Relaxed structures from a DFT study of NO adsorbed on Al/Ir-terminated IrAl(110)

They can include metastable forms and reference structures, such as a clean host or a free molecule. Learned potentials proposed many of the starting structures, and made any amorphous part.

A slab (Al32Ir32NO), relaxed in rev-vdW-DF2 with the first 32 atoms held:
66
Lattice="10.4141 0 0 -3.4714 9.8185 0 0 0 22.5" pbc="T T F"
Ir 0.868 1.227 6
Al 3.471 1.227 6
Ir 6.075 1.227 6
Al 8.678 1.227 6
Al 0 3.682 6
Ir 2.603 3.682 6
Al 5.207 3.682 6
Ir 7.81 3.682 6
Ir -0.868 6.136 6
Al 1.736 6.136 6
Ir 4.339 6.136 6
Al 6.943 6.136 6
Al -1.736 8.591 6
Ir 0.868 8.591 6
Al 3.471 8.591 6
Ir 6.075 8.591 6
Al 0 0 8.126
Ir 2.603 0 8.126
Al 5.207 0 8.126
Ir 7.81 0 8.126
Ir -0.868 2.455 8.126
Al 1.736 2.455 8.126
Ir 4.339 2.455 8.126
Al 6.943 2.455 8.126
Al -1.736 4.909 8.126
Ir 0.868 4.909 8.126
Al 3.471 4.909 8.126
Ir 6.075 4.909 8.126
Ir -2.603 7.364 8.126
Al 0 7.364 8.126
Ir 2.603 7.364 8.126
Al 5.207 7.364 8.126
Ir 6.074 1.224 10.198
Ir 2.604 3.685 10.198
Ir -0.865 6.138 10.198
Ir 4.342 6.134 10.197
Ir 0.864 8.594 10.197
Ir 6.072 8.59 10.198
Al 3.464 1.225 10.269
Al 8.664 1.206 10.282
Ir 0.801 1.274 10.255
Ir 7.877 3.635 10.255
Al 0.015 3.703 10.282
Al 5.214 3.684 10.269
Al 1.742 6.146 10.263
Al 6.943 6.129 10.269
Al -1.736 8.599 10.269
Al 3.465 8.582 10.263
Ir 2.589 0.01 12.272
Ir 4.339 2.455 12.274
Ir 0.888 4.939 12.275
Ir 6.089 4.899 12.273
Ir -2.604 7.364 12.274
Ir 2.603 7.364 12.28
Ir 4.317 9.789 12.275
Al 6.865 2.43 12.447
Al 1.813 2.479 12.449
Al -1.739 4.991 12.448
Al 6.946 9.737 12.449
Al 3.499 4.923 12.546
Al 5.204 7.333 12.546
Al 0.003 7.395 12.545
Al 1.707 9.805 12.545
Ir 9.544 2.456 12.588
N 9.545 2.454 14.373
O 9.545 2.452 15.538

A slab (Al32Ir32NO), relaxed in rev-vdW-DF2 with the first 32 atoms held:
66
Lattice="10.4141 0 0 -3.4714 9.8185 0 0 0 22.5" pbc="T T F"
Ir 0.868 1.227 6
Al 3.471 1.227 6
Ir 6.075 1.227 6
Al 8.678 1.227 6
Al 0 3.682 6
Ir 2.603 3.682 6
Al 5.207 3.682 6
Ir 7.81 3.682 6
Ir -0.868 6.136 6
Al 1.736 6.136 6
Ir 4.339 6.136 6
Al 6.943 6.136 6
Al -1.736 8.591 6
Ir 0.868 8.591 6
Al 3.471 8.591 6
Ir 6.075 8.591 6
Al 0 0 8.126
Ir 2.603 0 8.126
Al 5.207 0 8.126
Ir 7.81 0 8.126
Ir -0.868 2.455 8.126
Al 1.736 2.455 8.126
Ir 4.339 2.455 8.126
Al 6.943 2.455 8.126
Al -1.736 4.909 8.126
Ir 0.868 4.909 8.126
Al 3.471 4.909 8.126
Ir 6.075 4.909 8.126
Ir -2.603 7.364 8.126
Al 0 7.364 8.126
Ir 2.603 7.364 8.126
Al 5.207 7.364 8.126
Ir 0.862 1.233 10.198
Al 3.459 1.209 10.247
Ir 6.067 1.232 10.189
Al 8.677 1.257 10.245
Al -0.023 3.679 10.245
Ir 2.592 3.688 10.202
Ir 7.765 3.718 10.216
Ir -0.874 6.141 10.2
Ir 4.349 6.136 10.23
Al -1.725 8.602 10.245
Ir 0.888 8.57 10.217
Ir 6.074 8.604 10.194
Al 5.189 3.683 10.288
Al 1.74 6.136 10.323
Al 6.943 6.154 10.294
Al 3.477 8.594 10.276
Ir 7.812 0.086 12.238
Ir 4.3 2.379 12.246
Ir 9.512 2.486 12.267
Ir 0.761 4.862 12.278
Ir 6 4.937 12.348
Ir -2.561 7.441 12.269
Ir 2.587 7.459 12.311
Ir -0.877 9.808 12.27
Al 5.192 0.002 12.537
Al 6.911 2.49 12.484
Al 8.596 4.93 12.501
Al 0.028 7.363 12.53
Al 5.351 7.577 12.527
Al 0.008 0.072 12.553
Al 1.674 2.39 12.559
Al 3.204 4.674 12.577
N 4.563 5.463 13.6
O 4.211 6.874 13.778

A slab (Al32Ir32NO), relaxed in rev-vdW-DF2 with the first 32 atoms held:
66
Lattice="10.4141 0 0 -3.4714 9.8185 0 0 0 22.5" pbc="T T F"
Ir 0.868 1.227 6
Al 3.471 1.227 6
Ir 6.075 1.227 6
Al 8.678 1.227 6
Al 0 3.682 6
Ir 2.603 3.682 6
Al 5.207 3.682 6
Ir 7.81 3.682 6
Ir -0.868 6.136 6
Al 1.736 6.136 6
Ir 4.339 6.136 6
Al 6.943 6.136 6
Al -1.736 8.591 6
Ir 0.868 8.591 6
Al 3.471 8.591 6
Ir 6.075 8.591 6
Al 0 0 8.126
Ir 2.603 0 8.126
Al 5.207 0 8.126
Ir 7.81 0 8.126
Ir -0.868 2.455 8.126
Al 1.736 2.455 8.126
Ir 4.339 2.455 8.126
Al 6.943 2.455 8.126
Al -1.736 4.909 8.126
Ir 0.868 4.909 8.126
Al 3.471 4.909 8.126
Ir 6.075 4.909 8.126
Ir -2.603 7.364 8.126
Al 0 7.364 8.126
Ir 2.603 7.364 8.126
Al 5.207 7.364 8.126
Ir 0.871 1.221 10.199
Ir 6.062 1.236 10.193
Al 8.683 1.228 10.233
Ir 2.61 3.681 10.199
Ir 7.788 3.681 10.203
Al 1.736 6.132 10.233
Ir 4.367 6.136 10.244
Ir -0.875 6.159 10.203
Ir 0.855 8.6 10.193
Ir 6.085 8.565 10.244
Al 3.469 1.229 10.268
Al 0.007 3.677 10.275
Al 5.198 3.681 10.282
Al 6.95 6.131 10.259
Al -1.738 8.6 10.283
Al 3.459 8.6 10.286
Ir 2.607 0.003 12.286
Ir 7.811 0.093 12.253
Ir 9.549 2.401 12.264
Ir 4.338 2.451 12.286
Ir 0.919 4.925 12.264
Ir 2.516 7.332 12.253
Al -1.595 4.809 12.431
Ir 6.189 4.94 12.375
Ir 7.819 7.245 12.375
Al 1.727 2.461 12.528
Al 3.512 4.909 12.508
Al -3.457 9.78 12.508
Al 1.746 9.811 12.508
Al 6.933 2.48 12.555
Al -0.027 7.364 12.555
Al 4.938 7.554 12.687
N 6.568 6.401 13.73
O 5.613 7.077 14.364

A slab (Al32Ir32NO), relaxed in rev-vdW-DF2 with the first 32 atoms held:
66
Lattice="10.4141 0 0 -3.4714 9.8185 0 0 0 22.5" pbc="T T F"
Ir 0.868 1.227 6
Al 3.471 1.227 6
Ir 6.075 1.227 6
Al 8.678 1.227 6
Al 0 3.682 6
Ir 2.603 3.682 6
Al 5.207 3.682 6
Ir 7.81 3.682 6
Ir -0.868 6.136 6
Al 1.736 6.136 6
Ir 4.339 6.136 6
Al 6.943 6.136 6
Al -1.736 8.591 6
Ir 0.868 8.591 6
Al 3.471 8.591 6
Ir 6.075 8.591 6
Al 0 0 8.126
Ir 2.603 0 8.126
Al 5.207 0 8.126
Ir 7.81 0 8.126
Ir -0.868 2.455 8.126
Al 1.736 2.455 8.126
Ir 4.339 2.455 8.126
Al 6.943 2.455 8.126
Al -1.736 4.909 8.126
Ir 0.868 4.909 8.126
Al 3.471 4.909 8.126
Ir 6.075 4.909 8.126
Ir -2.603 7.364 8.126
Al 0 7.364 8.126
Ir 2.603 7.364 8.126
Al 5.207 7.364 8.126
Al 3.471 1.227 10.249
Ir 6.097 1.202 10.216
Ir 0.845 1.252 10.216
Ir 2.595 3.684 10.204
Ir 7.842 3.669 10.216
Ir -0.862 6.129 10.204
Ir 4.335 6.143 10.204
Al 6.943 6.136 10.249
Ir 0.877 8.589 10.204
Ir 6.044 8.603 10.216
Al 8.678 1.227 10.274
Al 0.01 3.695 10.293
Al 5.196 3.689 10.278
Al 1.736 6.137 10.27
Al -1.724 8.583 10.278
Al 3.462 8.577 10.292
Ir 2.651 0.024 12.271
Ir 4.292 2.43 12.271
Ir 0.876 4.92 12.296
Ir 6.083 4.961 12.271
Ir 7.804 7.311 12.271
Ir 2.597 7.354 12.297
Ir 7.88 0.097 12.42
Ir 9.477 2.355 12.42
Al 6.799 2.555 12.399
Al -3.328 9.716 12.399
Al 1.702 2.458 12.548
Al -1.72 4.878 12.548
Al 3.492 4.896 12.526
Al -0.018 7.377 12.526
Al 5.193 7.393 12.548
Al 1.769 9.814 12.548
N 8.678 1.226 13.917
O 8.677 1.226 15.114

A slab (Al32Ir32NO), relaxed in rev-vdW-DF2 with the first 32 atoms held:
66
Lattice="10.4141 0 0 -3.4714 9.8185 0 0 0 22.5" pbc="T T F"
Ir 0.868 1.227 6
Al 3.471 1.227 6
Ir 6.075 1.227 6
Al 8.678 1.227 6
Al 0 3.682 6
Ir 2.603 3.682 6
Al 5.207 3.682 6
Ir 7.81 3.682 6
Ir -0.868 6.136 6
Al 1.736 6.136 6
Ir 4.339 6.136 6
Al 6.943 6.136 6
Al -1.736 8.591 6
Ir 0.868 8.591 6
Al 3.471 8.591 6
Ir 6.075 8.591 6
Al 0 0 8.126
Ir 2.603 0 8.126
Al 5.207 0 8.126
Ir 7.81 0 8.126
Ir -0.868 2.455 8.126
Al 1.736 2.455 8.126
Ir 4.339 2.455 8.126
Al 6.943 2.455 8.126
Al -1.736 4.909 8.126
Ir 0.868 4.909 8.126
Al 3.471 4.909 8.126
Ir 6.075 4.909 8.126
Ir -2.603 7.364 8.126
Al 0 7.364 8.126
Ir 2.603 7.364 8.126
Al 5.207 7.364 8.126
Ir 0.86 1.231 10.198
Ir 6.077 1.207 10.237
Ir 2.597 3.688 10.198
Ir 7.816 3.675 10.197
Ir -0.86 6.134 10.197
Ir 4.331 6.135 10.212
Al -1.735 8.59 10.25
Ir 0.888 8.596 10.237
Ir 6.074 8.599 10.212
Al 3.453 1.24 10.278
Al 8.676 1.229 10.266
Al 0.002 3.681 10.274
Al 5.208 3.682 10.25
Al 1.733 6.138 10.265
Al 6.95 6.131 10.278
Al 3.478 8.586 10.252
Ir 9.542 2.432 12.277
Ir 4.342 2.512 12.268
Ir 0.888 4.921 12.277
Ir 6.089 4.866 12.272
Ir -2.558 7.365 12.272
Ir 2.72 7.359 12.324
Ir 4.382 9.71 12.324
Ir -0.922 9.797 12.268
Al 5.024 0.129 12.516
Al 6.956 2.436 12.497
Al 1.74 2.452 12.519
Al -1.725 4.902 12.518
Al 5.329 7.277 12.5
Al 0.022 7.358 12.497
Al 3.481 4.912 12.572
Al 6.944 9.809 12.572
N 2.848 9.031 13.646
O 3.158 8.813 14.822
